Relaxed structures: P-4m2 AlInP2(100) [zincblende (110)] on P4/nmm LaOF(100)

1 cell of AlInP2(100) on 1 of LaOF(100), with [010] along [010]; the film is strained by +1.9% and +1.5% in the plane and −1.0% along its normal. The learned potential PET-MAD placed the film on the substrate, for up to three pairs of terminations. DFT then relaxed up to 6 Å on each side of the interface, with the rest of the substrate held and the rest of the film rigid, and the same atoms of each slab alone.

The interface (5 Al, 9 F, 5 In, 9 La, 9 O and 10 P atoms), relaxed in r2SCAN+rVV10:
47
Lattice="4.0587 0 0 0 5.7971 0 0 0 50.4" pbc="T T F"
O 0.004 0.122 7.231
La 2.029 1.296 7.32
F 0.006 2.889 7.303
O 2.028 0.053 9.229
La 4.058 4.572 9.16
F 2.03 2.913 9.251
La 2.028 1.248 11.317
F 0 2.899 11.283
O 0 5.788 11.277
O 2.029 0 13.319
F 2.029 2.899 13.319
La 0 4.543 13.319
O 0 0 15.348
La 2.029 1.254 15.348
F 0 2.899 15.348
O 2.029 0 17.378
F 2.029 2.899 17.378
La 0 4.543 17.378
La 2.029 1.269 19.404
F 0 2.9 19.376
O 0 5.785 19.436
F 2.03 2.997 21.262
O 2.03 0.043 21.495
La 0 4.53 21.46
F 0 2.478 22.764
La 2.03 1.315 23.408
O 0 5.792 23.75
P 2.03 3.724 25.207
Al 0.001 4.92 25.302
P 0.001 0.634 27.193
In 2.03 2.199 27.243
P 2.03 3.803 29.206
Al 0.001 5.111 29.192
P 0.002 0.645 31.183
In 2.029 2.207 31.182
P 2.031 3.811 33.162
Al 0.001 5.106 33.162
P 0.002 0.645 35.141
In 2.029 2.207 35.141
P 2.031 3.811 37.12
Al 0.001 5.106 37.12
P 0.006 0.619 39.11
In 2.035 2.191 39.065
P 2.039 3.784 41.097
Al 0.01 5.079 41.129
In 2.035 1.781 42.608
P 0.008 0.468 43.18

The strained slab of P-4m2 AlInP2(100) [zincblende (110)] alone (5 Al, 5 In and 10 P atoms), relaxed in r2SCAN+rVV10:
20
Lattice="4.0587 0 0 0 5.7971 0 0 0 32" pbc="T T F"
P 2.027 3.725 6.929
Al 4.057 4.745 7.582
In 2.033 2.226 9.008
P 0.001 0.682 9.162
P 2.032 3.789 11.067
Al 0.003 5.097 11.12
P 0.001 0.656 13.074
In 2.028 2.217 13.073
P 2.031 3.821 15.053
Al 0 5.117 15.053
P 0.001 0.656 17.032
In 2.028 2.217 17.032
P 2.031 3.821 19.011
Al 0 5.117 19.011
P 0.005 0.63 21.001
In 2.034 2.201 20.956
P 2.039 3.794 22.988
Al 0.009 5.089 23.02
In 2.034 1.792 24.499
P 0.007 0.479 25.071

The interface (5 Al, 9 F, 5 In, 9 La, 9 O and 10 P atoms), relaxed in r2SCAN+rVV10:
47
Lattice="4.0587 0 0 0 5.7971 0 0 0 50.4" pbc="T T F"
O 0.004 0.122 7.031
La 2.029 1.296 7.12
F 0.006 2.889 7.103
O 2.028 0.053 9.028
La 4.058 4.572 8.959
F 2.03 2.913 9.05
La 2.028 1.248 11.116
F 0 2.899 11.082
O 0 5.788 11.077
O 2.029 0 13.118
F 2.029 2.899 13.118
La 0 4.543 13.118
O 0 0 15.148
La 2.029 1.254 15.148
F 0 2.899 15.148
O 2.029 0 17.177
F 2.029 2.899 17.177
La 0 4.543 17.177
La 2.029 1.264 19.199
F 0 2.907 19.196
O 0 5.796 19.223
F 2.03 2.937 21.14
O 2.03 0.026 21.276
La 0 4.538 21.276
F 0 2.641 22.791
La 2.03 1.313 23.195
O 0 5.793 23.46
P 2.03 3.454 25.387
In 0 4.88 25.435
P 0 0.883 27.262
Al 2.03 2.199 27.361
P 2.03 3.525 29.336
In 0.001 5.084 29.278
P 0.001 0.868 31.286
Al 2.029 2.163 31.286
P 2.03 3.5 33.265
In 4.058 5.061 33.265
P 0.001 0.868 35.244
Al 2.029 2.163 35.244
P 2.03 3.5 37.224
In 4.058 5.061 37.223
P 0.005 0.834 39.231
Al 2.034 2.143 39.175
P 2.039 3.522 41.138
In 0.011 5.064 41.288
Al 2.034 1.784 42.713
P 0.007 0.764 43.369

The strained slab of P-4m2 AlInP2(100) [zincblende (110)] alone (5 Al, 5 In and 10 P atoms), relaxed in r2SCAN+rVV10:
20
Lattice="4.0587 0 0 0 5.7971 0 0 0 32" pbc="T T F"
P 2.027 3.353 6.921
In 4.056 4.675 7.485
P 4.058 0.874 9.008
Al 2.029 2.182 8.974
P 2.029 3.501 11.004
In 0 5.067 11.027
P 0.001 0.883 12.99
Al 2.029 2.178 12.989
P 2.03 3.514 14.969
In 4.057 5.076 14.968
P 0.001 0.883 16.948
Al 2.029 2.178 16.948
P 2.03 3.514 18.927
In 4.057 5.076 18.927
P 0.005 0.849 20.935
Al 2.033 2.158 20.879
P 2.038 3.537 22.841
In 0.01 5.078 22.991
Al 2.033 1.798 24.416
P 0.006 0.778 25.072
